Relaxed surfaces of Rb3NbO4 (Pnma)

Miller indices refer to the conventional cell with roughly a = 8.3 Å, b = 8.8 Å, c = 9.4 Å. A slab's termination, or an adsorbate's site, needn't be the most stable one. Unless it was free, the lattice is the bulk crystal's, which may come from another functional.

A (111) slab (12 Nb, 48 O and 36 Rb atoms), relaxed in r2SCAN with the first 42 atoms held:
96
Lattice="12.2434 0 0 5.6696 11.1057 0 0 0 31.9783" pbc="T T F"
O 0.934 1.76 12.395
Rb 3.211 3.807 12.388
O 7.831 7.413 12.41
Rb 12.862 6.25 13.05
Rb 10.028 0.806 13.122
Rb 3.12 0.232 13.757
Rb 5.955 5.894 13.829
O 10.986 4.73 14.469
Rb 9.769 7.94 14.546
Rb 15.606 8.336 14.49
O 5.64 10.384 14.484
Rb 6.213 2.275 14.718
O 12.665 8.427 14.736
O 15.048 5.604 14.992
O 8.151 0.104 15.078
Rb 12.62 2.38 15.103
O 3.317 2.642 15.089
O 8.088 4.335 15.237
O 10.923 10.66 15.746
Nb 12.638 9.966 15.785
Nb 9.803 4.573 15.89
Nb 3.344 4.214 16.088
O 7.894 9.233 16.232
Nb 6.179 9.927 16.193
O 5.059 4.453 16.741
O 9.831 6.145 16.889
Rb 12.771 6.408 16.875
O 4.996 8.683 16.9
O 10.343 3.184 16.986
O 0.482 0.361 17.242
Rb 6.934 6.513 17.261
Rb 3.379 0.847 17.432
Rb 9.785 0.451 17.488
O 2.162 4.057 17.509
O 13.177 9.509 17.495
Rb 7.193 2.894 18.15
Rb 10.028 8.556 18.222
Rb 12.529 2.538 18.928
Rb 15.363 7.981 18.856
O 5.316 1.374 19.569
Rb 9.937 4.98 19.59
O 12.213 7.028 19.583
Rb 6.57 9.358 8.321
Rb 8.738 3.491 8.991
O 5.932 2.683 9.394
O 4.44 8.189 9.406
Rb 3.44 0.84 9.5
Rb 9.87 0.087 9.59
O 0.416 0.624 9.647
Rb 12.014 5.711 9.631
O 8.675 6.067 9.823
O 13.86 3.42 10.045
Rb 5.789 5.58 9.973
O 8.585 9.157 10.093
O 13.776 7.572 10.375
O 10.932 2.943 10.586
Nb 12.644 2.2 10.668
Nb 15.52 7.915 10.836
Nb 8.958 7.544 10.942
Nb 6.308 2.176 11.123
O 8.016 1.449 11.152
O 10.674 7.441 11.62
O 5.028 0.997 11.776
O 15.493 9.505 11.809
O 3.938 6.57 11.925
Rb 12.453 9.684 11.906
Rb 6.22 9.759 11.882
O 6.272 3.727 12.147
Rb 9.119 4.349 12.388
Rb 4.028 4.438 19.591
O 6.875 5.06 19.831
O 9.21 2.218 20.053
Rb 12.597 10.134 20.096
Rb 6.364 10.209 20.072
O 8.12 7.79 20.202
O 15.567 10.388 20.169
O 2.473 1.346 20.358
O 5.132 7.339 20.826
Nb 6.839 6.611 20.855
Nb 4.19 1.244 21.036
Nb 9.871 0.873 21.142
Nb 12.747 6.587 21.311
O 14.459 5.844 21.393
O 11.615 1.215 21.604
O 11.531 5.367 21.933
O 10.232 10.736 21.885
Rb 7.359 3.207 22.005
O 4.473 2.721 22.155
Rb 13.376 3.076 22.348
O 12.732 8.163 22.331
Rb 15.521 8.7 22.388
Rb 9.707 7.947 22.479
O 8.707 0.598 22.573
O 7.215 6.104 22.585
Rb 4.409 5.296 22.988
Rb 12.248 10.535 23.657

A (111) slab (12 Nb, 48 O and 36 Rb atoms), relaxed in r2SCAN with the first 36 atoms held:
96
Lattice="12.2434 0 0 5.6696 11.1057 0 0 0 30.5646" pbc="T T F"
Rb 7.193 10.643 12.343
Rb 4.358 5.2 12.415
Rb 9.694 4.625 13.05
Rb 12.529 10.287 13.122
Rb 10.673 1.228 13.839
Rb 4.267 1.624 13.783
O 6.544 3.672 13.777
O 5.316 9.124 13.762
O 1.326 1.715 14.03
Rb 12.787 6.668 14.011
O 9.379 9.997 14.285
O 2.482 4.498 14.372
Rb 6.95 6.773 14.396
O 9.891 7.036 14.382
O 14.662 8.728 14.531
O 11.827 3.948 15.039
Nb 13.542 3.254 15.078
Nb 16.377 8.967 15.183
Nb 9.918 8.608 15.381
O 8.798 2.521 15.525
Nb 7.083 3.215 15.486
O 11.633 8.846 16.034
O 5.901 1.971 16.193
O 16.404 10.539 16.183
Rb 7.102 10.801 16.168
O 4.673 7.577 16.279
O 7.056 4.754 16.535
Rb 13.508 10.906 16.554
Rb 9.952 5.241 16.726
O 1.838 2.797 16.788
Rb 4.115 4.845 16.781
O 8.735 8.451 16.803
Rb 13.767 7.287 17.443
Rb 10.932 1.844 17.515
Rb 4.024 1.269 18.15
Rb 6.859 6.931 18.222
Rb 15.348 7.896 8.217
Rb 4.34 4.307 8.646
Rb 9.609 5.312 8.598
O 12.552 7.164 8.558
Rb 12.295 2.861 8.74
O 5.247 1.493 8.791
Rb 6.335 10.139 8.948
O 6.823 5.24 8.986
O 15.39 10.446 9.133
Rb 12.339 10.135 9.216
O 9.635 2.445 9.297
O 8.123 7.938 9.404
O 2.234 1.281 9.463
Nb 6.851 6.766 10.034
O 5.188 7.606 9.974
Nb 3.995 1.278 10.102
Nb 9.873 0.856 10.211
O 14.53 5.782 10.315
Nb 12.829 6.53 10.257
O 11.586 5.212 10.714
O 11.598 0.907 10.899
Rb 7.089 3.076 10.855
O 10.116 10.915 11.145
O 4.129 2.802 11.17
O 12.723 7.987 11.428
O 8.671 0.711 11.626
Rb 13.605 3.231 11.64
O 7.381 6.232 11.733
Rb 9.773 8.202 11.659
Rb 15.59 8.753 11.678
O 1.001 0.237 18.832
Rb 7.021 3.238 18.925
O 11.954 5.757 18.939
Rb 10.705 8.822 18.887
Rb 16.523 9.373 18.906
O 13.572 9.588 19.137
O 4.253 3.667 19.394
O 3.936 6.659 19.419
Rb 13.537 3.393 19.709
O 9.027 5.562 19.666
O 9.039 1.257 19.851
O 6.096 0.687 20.25
Nb 13.466 11.044 20.307
Nb 10.753 5.613 20.354
Nb 4.387 5.191 20.463
Nb 7.201 10.808 20.53
O 8.863 9.968 20.59
O 6.148 5.187 21.102
O 5.929 9.637 21.16
O 10.991 4.024 21.268
Rb 13.956 7.44 21.349
O 10.905 7.128 21.432
O 1.559 1.229 21.578
Rb 7.717 7.436 21.617
Rb 8.331 3.608 21.824
O 3.135 4.975 21.773
Rb 4.042 2.162 21.919
Rb 11.017 1.157 21.967
O 13.744 10.41 22.006
Rb 10.947 9.679 22.347

A (101) slab (8 Nb, 32 O and 24 Rb atoms), relaxed in r2SCAN with the first 26 atoms held:
64
Lattice="8.9714 0 0 0 12.4692 0 0 0 27.3867" pbc="T T F"
Rb 0.194 5.947 11.805
Rb 4.292 5.947 11.805
Nb 2.243 9.056 11.895
Nb 2.243 2.964 12.023
O 0.705 1.971 12.293
O 3.781 1.971 12.293
Rb 4.68 11.753 12.282
Rb 8.777 11.753 12.282
Rb 6.729 8.527 12.529
Rb 6.729 2.39 12.617
O 0.705 8.894 12.911
O 3.781 8.894 12.911
O 2.243 4.376 13.238
O 6.729 10.763 14.149
O 5.19 6.245 14.476
O 8.267 6.245 14.476
Rb 2.243 0.281 14.77
Rb 2.243 6.613 14.857
O 5.19 0.699 15.094
O 8.267 0.699 15.094
Rb 0.194 3.387 15.105
Rb 4.292 3.387 15.105
Nb 6.729 12.176 15.363
Nb 6.729 6.084 15.491
Rb 4.68 9.193 15.582
Rb 8.777 9.193 15.582
O 6.729 3.898 8.123
O 5.106 11.857 8.46
O 8.351 11.857 8.46
Rb 2.243 5.76 8.649
Rb 2.243 12.18 8.82
Rb 4.526 8.962 9.032
Rb 8.931 8.962 9.032
O 5.145 6.357 9.056
O 8.312 6.357 9.056
Nb 6.729 5.371 9.204
Rb 4.804 2.378 9.375
Rb 8.653 2.378 9.375
Nb 6.729 11.755 9.358
O 2.243 3.571 10.259
O 6.729 10.141 10.289
O 6.729 0.654 10.608
O 2.243 7.746 10.572
O 6.729 4.668 10.936
O 2.243 10.713 11.051
O 6.729 4.426 16.336
O 2.243 10.472 16.451
O 2.243 2.017 16.778
O 6.729 7.393 16.815
O 2.243 4.999 17.097
O 6.729 11.569 17.128
Rb 0.318 0.293 18.012
Rb 4.167 0.293 18.012
Nb 2.243 3.385 18.029
Nb 2.243 9.769 18.183
O 0.66 8.783 18.331
O 3.826 8.783 18.331
Rb 0.04 6.178 18.354
Rb 4.446 6.178 18.354
Rb 6.729 2.96 18.567
Rb 6.729 9.38 18.738
O 0.621 3.283 18.926
O 3.865 3.283 18.926
O 2.243 11.242 19.263

A (011) slab (8 Nb, 32 O and 24 Rb atoms), relaxed in r2SCAN with the first 24 atoms held:
64
Lattice="8.3316 0 0 0 12.9054 0 0 0 28.4282" pbc="T T F"
Rb 0.321 1.208 12.358
Rb 3.845 7.66 12.358
Nb 1.835 4.53 12.535
Nb 2.331 10.983 12.535
Rb 4.486 0.992 12.567
Rb 5.671 4.414 12.647
Rb 8.011 7.445 12.567
Rb 6.826 10.867 12.647
O 0.097 4.063 12.987
O 4.069 10.515 12.987
O 2.699 5.198 14.029
O 1.467 11.651 14.029
O 6.864 0.39 14.399
O 5.633 6.843 14.399
O 4.263 1.525 15.441
O 8.235 7.978 15.441
Rb 1.505 1.174 15.781
Rb 2.66 7.627 15.781
Nb 6.001 1.058 15.893
Rb 0.321 4.596 15.862
Nb 6.496 7.511 15.893
Rb 3.845 11.049 15.862
Rb 4.486 4.38 16.07
Rb 8.011 10.833 16.07
O 5.129 0.593 8.349
O 7.369 7.046 8.349
O 8.118 1.534 8.928
O 4.379 7.987 8.928
Rb 2.596 1.486 9.336
Rb 1.57 7.938 9.336
Nb 6.376 1.257 9.515
Rb 7.908 4.535 9.547
Rb 3.99 4.874 9.505
Nb 6.121 7.71 9.515
Rb 4.59 10.987 9.547
Rb 0.176 11.327 9.505
O 5.721 2.824 10.29
O 6.776 9.277 10.29
O 5.983 6.382 10.827
O 6.514 12.835 10.827
O 1.823 5.825 11.181
O 2.343 12.278 11.181
O 2.695 3.053 11.824
O 1.471 9.505 11.824
O 6.861 2.535 16.604
O 5.637 8.988 16.604
O 6.508 6.216 17.247
O 5.989 12.669 17.247
O 2.348 5.659 17.601
O 1.817 12.111 17.601
O 1.556 2.764 18.139
O 2.61 9.216 18.139
Rb 8.156 0.714 18.923
Rb 3.742 1.053 18.881
Nb 2.21 4.331 18.913
Rb 4.341 7.166 18.923
Rb 0.424 7.506 18.881
Nb 1.955 10.783 18.913
Rb 6.762 4.102 19.092
Rb 5.736 10.555 19.092
O 3.952 4.054 19.5
O 0.214 10.507 19.5
O 0.963 4.995 20.08
O 3.203 11.448 20.08

A (110) slab (8 Nb, 32 O and 24 Rb atoms), relaxed in r2SCAN with the first 28 atoms held:
64
Lattice="9.2771 0 0 0 12.2434 0 0 0 28.0534" pbc="T T F"
O 5.101 6.99 11.905
Rb 2.469 2.307 12.134
Rb 9.212 5.051 12.077
O 2.68 5.248 12.29
Nb 4.543 5.275 12.319
Rb 2.169 8.144 12.398
Rb 7.108 8.865 12.603
Nb 4.734 11.734 12.682
O 6.597 11.761 12.711
Rb 6.808 2.459 12.867
Rb 0.066 11.958 12.924
O 4.176 10.019 13.096
O 4.084 0.673 13.956
O 5.101 4.736 13.998
O 0.463 2.865 14.055
O 8.723 6.927 14.098
O 8.815 9.825 14.957
Rb 4.704 7.885 15.13
Rb 2.169 5.142 15.186
O 1.958 8.082 15.342
Nb 0.096 8.11 15.371
Rb 2.469 10.979 15.45
Nb 9.181 2.325 15.734
Rb 6.808 11.7 15.656
O 7.319 2.353 15.764
Rb 7.108 5.293 15.92
Rb 4.573 2.55 15.976
O 0.463 0.611 16.148
O 8.752 1.188 8.231
O 1.138 8.919 8.369
Rb 1.752 11.725 8.778
Rb 1.715 5.701 8.953
O 8.733 4.203 9.132
Rb 4.652 2.231 9.235
O 1.987 2.559 9.266
O 7.313 9.031 9.317
Nb 0.117 2.481 9.36
Rb 6.862 6.052 9.528
Nb 9.149 8.861 9.697
Rb 7.291 11.887 9.911
Rb 4.628 9.185 10.06
O 0.08 7.249 10.575
O 0.31 10.236 10.868
O 4.24 12.155 10.925
O 8.956 1.865 11.06
O 5.238 4.1 11.057
O 0.6 3.501 16.996
O 4.318 5.736 16.993
O 8.878 7.688 17.129
O 4.949 9.607 17.185
O 4.718 0.352 17.478
Rb 9.266 10.659 17.994
Rb 2.652 7.957 18.142
Nb 4.511 10.983 18.357
Rb 2.223 1.548 18.526
Nb 4.756 5.12 18.693
O 2.675 10.812 18.737
O 6.626 5.042 18.788
Rb 0.013 5.369 18.819
O 4.094 3.397 18.921
Rb 6.354 1.9 19.101
Rb 6.391 8.119 19.276
O 5.776 10.925 19.685
O 4.113 6.413 19.823
